Relaxed structures from a DFT study of Ag on Ta's site in Ta (Im-3m)

They can include metastable forms and reference structures, such as a clean host or a free molecule. Learned potentials proposed many of the starting structures, and made any amorphous part.

A periodic cell (AgTa215), relaxed in r2SCAN:
216
Lattice="-9.9163 9.9163 9.9163 9.9163 -9.9163 9.9163 9.9163 9.9163 -9.9163" pbc="T T T"
Ta 8.237 8.237 -8.237
Ta 6.605 6.605 -6.605
Ta 9.916 6.619 -6.619
Ta 6.619 9.916 -6.619
Ta 4.958 4.958 -4.958
Ta 8.268 4.958 -4.958
Ta 11.565 4.958 -4.958
Ta 4.958 8.268 -4.958
Ta 8.267 8.267 -4.968
Ta 4.958 11.565 -4.958
Ta 3.311 3.311 -3.311
Ta 6.608 3.303 -3.303
Ta 9.916 3.305 -3.305
Ta 13.224 3.303 -3.303
Ta 3.303 6.608 -3.303
Ta 6.613 6.613 -3.308
Ta 9.916 6.612 -3.306
Ta 3.305 9.916 -3.305
Ta 6.612 9.916 -3.306
Ta 3.303 13.224 -3.303
Ta 1.679 1.679 -1.679
Ta 8.262 1.653 -1.653
Ta 11.571 1.653 -1.653
Ta 8.264 4.958 -1.653
Ta 11.569 4.958 -1.653
Ta 1.653 8.262 -1.653
Ta 4.958 8.264 -1.653
Ta 8.264 8.264 -1.655
Ta 1.653 11.571 -1.653
Ta 4.958 11.569 -1.653
Ta 4.949 1.649 -1.649
Ta 14.884 1.649 -1.649
Ta 1.649 4.949 -1.649
Ta 4.958 4.958 -1.649
Ta 1.649 14.884 -1.649
Ag 0 0 0
Ta 3.319 0 0
Ta 6.624 0 0
Ta 9.916 0 0
Ta 13.209 0 0
Ta 16.513 0 0
Ta 0 3.319 0
Ta 3.298 3.298 0
Ta 6.61 3.305 0
Ta 9.916 3.306 0
Ta 13.223 3.305 0
Ta 0 6.624 0
Ta 3.305 6.61 0
Ta 6.611 6.611 0
Ta 9.916 6.61 0
Ta 0 9.916 0
Ta 3.306 9.916 0
Ta 6.61 9.916 0
Ta 0 13.209 0
Ta 3.305 13.223 0
Ta 0 16.513 0
Ta 4.949 -1.649 1.649
Ta 14.884 -1.649 1.649
Ta 4.949 1.649 1.649
Ta 14.884 1.649 1.649
Ta -1.649 4.949 1.649
Ta 1.649 4.949 1.649
Ta 4.958 4.958 1.649
Ta -1.649 14.884 1.649
Ta 1.649 14.884 1.649
Ta 1.679 -1.679 1.679
Ta 8.262 -1.653 1.653
Ta 11.571 -1.653 1.653
Ta -1.679 1.679 1.679
Ta 1.679 1.679 1.679
Ta 8.262 1.653 1.653
Ta 11.571 1.653 1.653
Ta 8.264 4.958 1.653
Ta 11.569 4.958 1.653
Ta -1.653 8.262 1.653
Ta 1.653 8.262 1.653
Ta 4.958 8.264 1.653
Ta 8.264 8.264 1.655
Ta -1.653 11.571 1.653
Ta 1.653 11.571 1.653
Ta 4.958 11.569 1.653
Ta 3.311 -3.311 3.311
Ta 6.608 -3.303 3.303
Ta 9.916 -3.305 3.305
Ta 13.224 -3.303 3.303
Ta 0 0 3.319
Ta 3.298 0 3.298
Ta 6.61 0 3.305
Ta 9.916 0 3.306
Ta 13.223 0 3.305
Ta -3.311 3.311 3.311
Ta 0 3.298 3.298
Ta 3.311 3.311 3.311
Ta 6.608 3.303 3.303
Ta 9.916 3.305 3.305
Ta 13.224 3.303 3.303
Ta -3.303 6.608 3.303
Ta 0 6.61 3.305
Ta 3.303 6.608 3.303
Ta 6.613 6.613 3.308
Ta 9.916 6.612 3.306
Ta -3.305 9.916 3.305
Ta 0 9.916 3.306
Ta 3.305 9.916 3.305
Ta 6.612 9.916 3.306
Ta -3.303 13.224 3.303
Ta 0 13.223 3.305
Ta 3.303 13.224 3.303
Ta 1.649 -1.649 4.949
Ta -1.649 1.649 4.949
Ta 1.649 1.649 4.949
Ta 4.958 -4.958 4.958
Ta 8.268 -4.958 4.958
Ta 11.565 -4.958 4.958
Ta 8.264 -1.653 4.958
Ta 11.569 -1.653 4.958
Ta 4.958 -1.649 4.958
Ta 4.958 1.649 4.958
Ta 8.264 1.653 4.958
Ta 11.569 1.653 4.958
Ta -4.958 4.958 4.958
Ta -1.649 4.958 4.958
Ta 1.649 4.958 4.958
Ta 4.958 4.958 4.958
Ta 8.268 4.958 4.958
Ta 11.565 4.958 4.958
Ta -4.958 8.268 4.958
Ta -1.653 8.264 4.958
Ta 1.653 8.264 4.958
Ta 4.958 8.268 4.958
Ta 8.267 8.267 4.968
Ta -4.958 11.565 4.958
Ta -1.653 11.569 4.958
Ta 1.653 11.569 4.958
Ta 4.958 11.565 4.958
Ta 6.605 -6.605 6.605
Ta 9.916 -6.619 6.619
Ta 3.303 -3.303 6.608
Ta 6.613 -3.308 6.613
Ta 9.916 -3.306 6.612
Ta 0 0 6.624
Ta 3.305 0 6.61
Ta 6.611 0 6.611
Ta 9.916 0 6.61
Ta -3.303 3.303 6.608
Ta 0 3.305 6.61
Ta 3.303 3.303 6.608
Ta 6.613 3.308 6.613
Ta 9.916 3.306 6.612
Ta -6.605 6.605 6.605
Ta -3.308 6.613 6.613
Ta 0 6.611 6.611
Ta 3.308 6.613 6.613
Ta 6.605 6.605 6.605
Ta 9.916 6.619 6.619
Ta -6.619 9.916 6.619
Ta -3.306 9.916 6.612
Ta 0 9.916 6.61
Ta 3.306 9.916 6.612
Ta 6.619 9.916 6.619
Ta 8.237 -8.237 8.237
Ta -8.237 8.237 8.237
Ta 8.237 8.237 8.237
Ta 4.958 -4.958 8.268
Ta 8.267 -4.968 8.267
Ta 1.653 -1.653 8.262
Ta 4.958 -1.653 8.264
Ta 8.264 -1.655 8.264
Ta -1.653 1.653 8.262
Ta 1.653 1.653 8.262
Ta 4.958 1.653 8.264
Ta 8.264 1.655 8.264
Ta -4.958 4.958 8.268
Ta -1.653 4.958 8.264
Ta 1.653 4.958 8.264
Ta 4.958 4.958 8.268
Ta 8.267 4.968 8.267
Ta -4.968 8.267 8.267
Ta -1.655 8.264 8.264
Ta 1.655 8.264 8.264
Ta 4.968 8.267 8.267
Ta 6.619 -6.619 9.916
Ta 3.305 -3.305 9.916
Ta 6.612 -3.306 9.916
Ta 0 0 9.916
Ta 3.306 0 9.916
Ta 6.61 0 9.916
Ta -3.305 3.305 9.916
Ta 0 3.306 9.916
Ta 3.305 3.305 9.916
Ta 6.612 3.306 9.916
Ta -6.619 6.619 9.916
Ta -3.306 6.612 9.916
Ta 0 6.61 9.916
Ta 3.306 6.612 9.916
Ta 6.619 6.619 9.916
Ta 4.958 -4.958 11.565
Ta 1.653 -1.653 11.571
Ta 4.958 -1.653 11.569
Ta -1.653 1.653 11.571
Ta 1.653 1.653 11.571
Ta 4.958 1.653 11.569
Ta -4.958 4.958 11.565
Ta -1.653 4.958 11.569
Ta 1.653 4.958 11.569
Ta 4.958 4.958 11.565
Ta 3.303 -3.303 13.224
Ta 0 0 13.209
Ta 3.305 0 13.223
Ta -3.303 3.303 13.224
Ta 0 3.305 13.223
Ta 3.303 3.303 13.224
Ta 1.649 -1.649 14.884
Ta -1.649 1.649 14.884
Ta 1.649 1.649 14.884
Ta 0 0 16.513
